Relaxed structures from a DFT study of these cases:
- HfCl4 adsorbed on a full inhibitor layer of trimethoxy(propyl)silane (bound by Si(nPr)(OMe)3 + H* → SiC5H13O2* + CH4O; 2.0 per nm²) on amorphous TiO2 with 4.1 OH per nm²
- the reaction O-H* + HfCl4 → O-HfCl3* + HCl at a full inhibitor layer of trimethoxy(propyl)silane (bound by Si(nPr)(OMe)3 + H* → SiC5H13O2* + CH4O; 2.0 per nm²) on amorphous TiO2 with 4.1 OH per nm²
- the reaction HfCl4 → HfCl4* (between the inhibitors) at a full inhibitor layer of trimethoxy(propyl)silane (bound by Si(nPr)(OMe)3 + H* → SiC5H13O2* + CH4O; 2.0 per nm²) on amorphous TiO2 with 4.1 OH per nm²
- the reaction O-[C5H13O2Si]* + HfCl4 → O-HfCl3* + [C5H13O2Si]Cl* at a full inhibitor layer of trimethoxy(propyl)silane (bound by Si(nPr)(OMe)3 + H* → SiC5H13O2* + CH4O; 2.0 per nm²) on amorphous TiO2 with 4.1 OH per nm²
- HfCl4 adsorbed on a full inhibitor layer of trimethoxy(propyl)silane (bound by Si(nPr)(OMe)3 + H* → SiC5H13O2* + CH4O; 2.0 per nm²), less one molecule per cell, on amorphous TiO2 with 4.1 OH per nm²
- the reaction O-H* + HfCl4 → O-HfCl3* + HCl at a full inhibitor layer of trimethoxy(propyl)silane (bound by Si(nPr)(OMe)3 + H* → SiC5H13O2* + CH4O; 2.0 per nm²), less one molecule per cell, on amorphous TiO2 with 4.1 OH per nm²
- the reaction O-[C5H13O2Si]* + HfCl4 → O-HfCl3* + [C5H13O2Si]Cl* at a full inhibitor layer of trimethoxy(propyl)silane (bound by Si(nPr)(OMe)3 + H* → SiC5H13O2* + CH4O; 2.0 per nm²), less one molecule per cell, on amorphous TiO2 with 4.1 OH per nm²

They can include metastable forms and reference structures, such as a clean host or a free molecule. Learned potentials proposed many of the starting structures, and made any amorphous part.

A slab (C10Cl4H30HfO79Si2Ti36), relaxed in r2SCAN+rVV10 with the first 47 atoms held:
162
Lattice="13 0 0 -6.5 11.2583 0 0 0 30" pbc="T T F"
O 7.145 3.862 6
O -3.152 5.491 6.403
O 4.19 3.112 6.476
O 3.922 0.177 6.751
Ti 8.773 4.061 6.781
O -2.293 8.465 6.923
O 9.6 2.466 7.042
Ti 5.65 3.967 7.07
Ti -2.344 6.75 7.475
Ti 3.905 1.723 7.724
O 5.365 5.664 7.66
Ti -2.189 10.043 7.885
O -0.652 6.258 7.987
Ti 9.406 1.253 8.396
O 8.118 4.448 8.43
O 4.618 8.38 8.356
O 4.009 11.092 8.418
O 5.609 2.754 8.466
O 7.615 0.843 8.588
O 2.293 1.978 8.579
O -0.467 9.516 8.633
O -3.709 9.711 8.83
Ti 5.281 6.845 9.042
O 4.681 0.531 9.054
O -3.212 6.684 9.059
O 7.301 7.459 9.077
O 1.489 4.777 9.332
O 6.505 10.214 9.357
Ti 4.756 9.804 9.48
Ti 6.247 1.338 9.596
Ti 8.244 5.801 9.605
Ti 0.101 5.889 9.558
Ti -5.105 9.102 9.731
O 9.809 2.031 9.945
O 3.756 6.204 9.909
Ti 1.299 1.832 10.098
Ti 0.307 9.35 10.187
O 2.165 9.78 10.227
O -0.526 1.768 10.281
O 6.402 5.481 10.282
O 0.693 7.411 10.531
Ti 2.87 4.807 10.566
O -1.097 5.112 10.661
O 4.293 3.589 10.766
O 5.373 8.192 10.752
O -0.17 11.157 10.923
O 1.778 0.325 10.963
O 6.781 2.565 11.086
O 8.887 5.024 11.149
Ti 10.988 1.424 11.198
O 1.81 3.08 11.343
O -1.367 8.972 11.295
O 4.397 10.718 11.288
Ti 5.81 4.255 11.444
O -4.386 8.763 11.418
Ti -2.464 4.944 11.819
Ti 2.669 10.12 11.944
O 10.673 3.059 12.145
O 1.976 5.52 12.105
O 8.786 0.709 12.164
Ti 1.517 7.297 12.276
Ti -2.843 8.577 12.315
O 4.704 5.598 12.374
Ti 5.085 7.523 12.376
O 3.131 8.147 12.364
O 0.946 9.33 12.418
O -2.49 6.76 12.501
Ti 2.17 0.085 12.724
Ti 7.458 1.816 12.688
Ti -0.729 10.36 12.689
O -2.686 10.582 12.768
O 6.819 7.032 12.943
O 11.937 1.228 13.048
Ti 1.865 3.385 13.209
O 6.314 3.873 13.324
O 6.297 0.701 13.501
O 5.439 8.986 13.523
O 2.145 1.637 13.609
O -5.578 10.341 13.572
O -2.236 4.765 13.774
O 0.416 6.875 13.781
Ti -1.453 3.023 13.866
O 0.257 3.707 13.928
Ti 5.435 10.862 13.917
H 0.375 5.935 14.028
O -3.78 8.194 14.043
Ti 7.307 8.384 14.011
O -1.089 9.123 14.029
O 3.535 10.616 14.128
O 8.358 2.569 14.162
O 3.233 4.023 14.225
Ti 4.758 4.949 14.196
Ti -3.047 6.415 14.368
O 4.373 6.683 14.672
O 8.414 5.617 14.868
H 7.18 0.396 15.022
Ti 7.443 4.118 15.04
Ti -0.114 8.22 15.328
O 1.484 9.03 15.267
O 10.8 2.477 15.385
O 12.411 0.094 15.545
H -3.327 10.064 15.647
O 7.881 0.406 15.701
O 5.837 4.609 15.693
O -1.896 6.763 15.686
O 6.776 8.004 15.68
Ti 2.8 10.156 15.754
Ti 9.104 1.925 15.863
H 3.091 0.545 16.039
Ti 5.057 7.576 16.123
H 1.557 2.42 16.195
O 4.083 9.06 16.433
C -3.563 10.791 16.428
O 8.212 3.282 16.548
Cl 0.787 6.305 16.72
Si 0.365 0.372 16.859
O -0.787 8.729 16.907
O -4.899 10.589 16.874
O 9.823 0.437 16.967
C 0.923 2.123 17.037
H 0.064 2.802 17.031
H 5.579 2.201 17.31
H -2.882 10.618 17.262
H 10.701 0.351 17.398
H 5.389 5.676 17.534
O 5.016 6.566 17.618
Hf -1.584 7.046 17.646
H -0.516 10.956 17.645
H 2.887 3.986 17.744
O 5.851 11.246 18.096
Cl -3.733 7.785 18.236
H 2.533 1.556 18.377
C 1.703 2.273 18.357
C 5.742 2.361 18.379
H 2.689 7.436 18.42
H 7.654 1.374 18.503
H 6.168 3.358 18.502
O 1.888 9.344 18.485
C 2.241 3.682 18.573
H 1.421 4.398 18.633
Cl -1.646 4.875 18.661
H 6.14 9.278 18.719
C -0.4 11.145 18.714
H 4.767 2.34 18.87
H 3.813 8.729 18.896
C 6.662 1.295 18.955
C 2.803 8.347 19.003
C 6.15 10.295 19.118
H -1.403 11.053 19.15
H 1.047 2.005 19.192
Si 0.659 9.82 19.418
H 2.821 3.749 19.496
H -5.863 10.485 19.545
Cl -0.491 8.035 19.892
H 5.393 10.392 19.896
H 6.806 1.472 20.025
H 2.602 8.144 20.056
O 1.248 10.178 20.888
H -0.387 11.149 21.757
C 0.446 10.49 22.021
H 0.046 9.576 22.467
H 1.078 10.998 22.748
